Relaxed structures: Fm-3m Co2FeGa(100) on Pa-3 PtP2(100)

2 cells of Co2FeGa(100) on 1 of PtP2(100), with [010] along [010]; the film is strained by +1.1% and +1.1% in the plane and −1.2% along its normal. The learned potential PET-MAD placed the film on the substrate, for up to three pairs of terminations. DFT then relaxed up to 6 Å on each side of the interface, with the rest of the substrate held and the rest of the film rigid, and the same atoms of each slab alone.

The interface (20 Co, 10 Fe, 10 Ga, 32 P and 16 Pt atoms), relaxed in r2SCAN+rVV10:
88
Lattice="5.7128 0 0 0 5.7128 0 0 0 50.4" pbc="T T F"
P 5.02 0.727 7.621
P 3.548 3.588 7.626
Pt 2.9 0.003 8.304
Pt 5.668 2.86 8.301
P 2.221 2.241 8.724
P 0.633 5.098 8.726
P 5.078 2.217 10.447
P 3.492 5.073 10.449
Pt 2.852 2.851 11.059
Pt 0.004 5.709 11.06
P 2.219 0.636 11.667
P 0.638 3.492 11.666
P 5.085 0.628 13.271
P 3.484 3.484 13.271
Pt 2.856 0 13.899
Pt 0 2.856 13.899
P 2.228 2.228 14.527
P 0.628 5.085 14.527
P 5.085 2.228 16.128
P 3.484 5.085 16.128
Pt 0 0 16.756
Pt 2.856 2.856 16.756
P 2.228 0.628 17.384
P 0.628 3.484 17.384
P 5.085 0.628 18.984
P 3.484 3.484 18.984
Pt 2.856 0 19.612
Pt 0 2.856 19.612
P 2.228 2.228 20.24
P 0.628 5.085 20.24
P 5.085 2.228 21.841
P 3.484 5.085 21.841
Pt 0 0 22.469
Pt 2.856 2.856 22.469
P 2.228 0.628 23.097
P 0.628 3.484 23.097
P 5.096 0.624 24.698
P 3.473 3.48 24.698
Pt 2.861 0.002 25.314
Pt 5.708 2.859 25.314
P 2.21 2.224 25.983
P 0.646 5.081 25.983
P 5.053 2.171 27.508
P 3.517 5.027 27.508
Pt 5.681 0.015 28.153
Pt 2.888 2.871 28.152
P 2.622 0.473 29.047
P 0.234 3.33 29.047
Co 4.343 1.67 30.01
Co 4.225 4.527 30.01
Co 1.346 1.766 30.149
Co 1.51 4.622 30.149
Ga 5.688 0.276 31.519
Ga 2.88 3.133 31.519
Fe 2.893 0.311 31.584
Fe 5.676 3.167 31.584
Co 1.424 1.728 32.907
Co 4.293 1.728 32.925
Co 1.433 4.584 32.907
Co 4.276 4.584 32.925
Fe 0.005 0.299 34.34
Ga 2.851 0.303 34.347
Ga 0.005 3.16 34.347
Fe 2.851 3.156 34.34
Co 1.428 1.729 35.725
Co 4.285 1.729 35.725
Co 1.428 4.585 35.725
Co 4.285 4.585 35.725
Ga 0 0.301 37.122
Fe 2.856 0.301 37.122
Fe 0 3.157 37.122
Ga 2.856 3.157 37.122
Co 1.428 1.729 38.519
Co 4.285 1.729 38.519
Co 1.428 4.585 38.519
Co 4.285 4.585 38.519
Fe 0 0.301 39.916
Ga 2.856 0.301 39.916
Ga 0 3.157 39.916
Fe 2.856 3.157 39.916
Co 1.428 1.729 41.312
Co 4.285 1.729 41.312
Co 1.428 4.585 41.312
Co 4.285 4.585 41.312
Ga 0 0.301 42.709
Fe 2.856 0.301 42.709
Fe 0 3.157 42.709
Ga 2.856 3.157 42.709

The strained slab of Fm-3m Co2FeGa(100) alone (20 Co, 10 Fe and 10 Ga atoms), relaxed in r2SCAN+rVV10:
40
Lattice="5.7128 0 0 0 5.7128 0 0 0 25.6" pbc="T T F"
Co 1.426 2.026 6.414
Co 4.283 2.026 6.414
Co 1.426 4.883 6.414
Co 4.283 4.883 6.414
Fe 2.855 0.598 7.95
Ga 5.711 0.598 7.878
Ga 2.855 3.454 7.878
Fe 5.711 3.454 7.95
Co 1.426 2.026 9.298
Co 4.283 2.026 9.298
Co 1.426 4.883 9.298
Co 4.283 4.883 9.298
Ga 2.855 0.598 10.722
Fe 5.711 0.598 10.706
Fe 2.855 3.454 10.706
Ga 5.711 3.454 10.722
Co 1.426 2.026 12.102
Co 4.283 2.026 12.102
Co 1.426 4.883 12.102
Co 4.283 4.883 12.102
Fe 2.855 0.598 13.498
Ga 5.711 0.598 13.498
Ga 2.855 3.454 13.498
Fe 5.711 3.454 13.498
Co 1.426 2.026 14.895
Co 4.283 2.026 14.895
Co 1.426 4.883 14.895
Co 4.283 4.883 14.895
Ga 2.855 0.598 16.292
Fe 5.711 0.598 16.292
Fe 2.855 3.454 16.292
Ga 5.711 3.454 16.292
Co 1.426 2.026 17.689
Co 4.283 2.026 17.689
Co 1.426 4.883 17.689
Co 4.283 4.883 17.689
Fe 2.855 0.598 19.085
Ga 5.711 0.598 19.085
Ga 2.855 3.454 19.085
Fe 5.711 3.454 19.085

The interface (20 Co, 10 Fe, 10 Ga, 32 P and 16 Pt atoms), relaxed in r2SCAN+rVV10:
88
Lattice="5.7128 0 0 0 5.7128 0 0 0 50.4" pbc="T T F"
P 5.02 0.727 7.378
P 3.548 3.588 7.383
Pt 2.9 0.003 8.061
Pt 5.668 2.86 8.058
P 2.221 2.241 8.481
P 0.633 5.098 8.483
P 5.078 2.217 10.204
P 3.492 5.073 10.206
Pt 2.852 2.851 10.816
Pt 0.004 5.709 10.817
P 2.219 0.636 11.424
P 0.638 3.492 11.423
P 5.085 0.628 13.028
P 3.484 3.484 13.028
Pt 2.856 0 13.656
Pt 0 2.856 13.656
P 2.228 2.228 14.284
P 0.628 5.085 14.284
P 5.085 2.228 15.885
P 3.484 5.085 15.885
Pt 0 0 16.513
Pt 2.856 2.856 16.513
P 2.228 0.628 17.141
P 0.628 3.484 17.141
P 5.085 0.628 18.741
P 3.484 3.484 18.741
Pt 2.856 0 19.369
Pt 0 2.856 19.369
P 2.228 2.228 19.997
P 0.628 5.085 19.997
P 5.085 2.228 21.598
P 3.484 5.085 21.598
Pt 0 0 22.225
Pt 2.856 2.856 22.225
P 2.228 0.628 22.853
P 0.628 3.484 22.853
P 5.084 0.649 24.458
P 3.486 3.505 24.458
Pt 2.86 0.017 25.082
Pt 5.71 2.874 25.082
P 2.222 2.244 25.693
P 0.634 5.1 25.694
P 5.063 2.281 27.359
P 3.507 5.138 27.359
Pt 0.02 0.066 27.912
Pt 2.837 2.924 27.911
P 2.198 0.735 28.496
P 0.659 3.59 28.497
Ga 5.656 0.765 30.467
Ga 2.912 3.622 30.467
Fe 2.84 0.794 30.688
Fe 0.015 3.65 30.688
Co 1.413 2.207 31.962
Co 4.294 2.212 31.969
Co 1.442 5.064 31.962
Co 4.274 5.069 31.969
Fe 0 0.785 33.401
Ga 2.857 0.795 33.414
Fe 2.855 3.641 33.401
Ga 5.71 3.652 33.414
Co 1.426 2.221 34.796
Co 4.287 2.22 34.795
Co 1.429 5.077 34.796
Co 4.28 5.076 34.795
Fe 2.855 0.793 36.197
Ga 5.712 0.793 36.197
Ga 2.855 3.65 36.197
Fe 5.712 3.65 36.197
Co 1.427 2.221 37.594
Co 4.284 2.221 37.594
Co 1.427 5.078 37.594
Co 4.284 5.078 37.594
Ga 2.855 0.793 38.99
Fe 5.712 0.793 38.99
Fe 2.855 3.65 38.99
Ga 5.712 3.65 38.99
Co 1.427 2.221 40.387
Co 4.284 2.221 40.387
Co 1.427 5.078 40.387
Co 4.284 5.078 40.387
Fe 2.855 0.793 41.784
Ga 5.712 0.793 41.784
Ga 2.855 3.65 41.784
Fe 5.712 3.65 41.784
Co 1.427 2.221 43.181
Co 4.284 2.221 43.181
Co 1.427 5.078 43.181
Co 4.284 5.078 43.181

The strained slab of Fm-3m Co2FeGa(100) alone (20 Co, 10 Fe and 10 Ga atoms), relaxed in r2SCAN+rVV10:
40
Lattice="5.7128 0 0 0 5.7128 0 0 0 25.6" pbc="T T F"
Ga 0.005 1.238 6.492
Ga 2.862 4.095 6.492
Fe 2.861 1.237 6.577
Fe 0.004 4.093 6.577
Co 1.433 2.666 7.83
Co 4.289 2.665 7.83
Co 1.433 5.522 7.83
Co 4.29 5.523 7.83
Fe 0.005 1.238 9.326
Ga 2.861 1.237 9.312
Ga 0.004 4.094 9.312
Fe 2.861 4.094 9.326
Co 1.433 2.666 10.684
Co 4.289 2.666 10.684
Co 1.433 5.522 10.684
Co 4.289 5.522 10.684
Ga 0.005 1.238 12.102
Fe 2.861 1.238 12.102
Fe 0.005 4.094 12.102
Ga 2.861 4.094 12.102
Co 1.433 2.666 13.498
Co 4.289 2.666 13.498
Co 1.433 5.522 13.498
Co 4.289 5.522 13.498
Fe 0.005 1.238 14.895
Ga 2.861 1.238 14.895
Ga 0.005 4.094 14.895
Fe 2.861 4.094 14.895
Co 1.433 2.666 16.292
Co 4.289 2.666 16.292
Co 1.433 5.522 16.292
Co 4.289 5.522 16.292
Ga 0.005 1.238 17.689
Fe 2.861 1.238 17.689
Fe 0.005 4.094 17.689
Ga 2.861 4.094 17.689
Co 1.433 2.666 19.085
Co 4.289 2.666 19.085
Co 1.433 5.522 19.085
Co 4.289 5.522 19.085
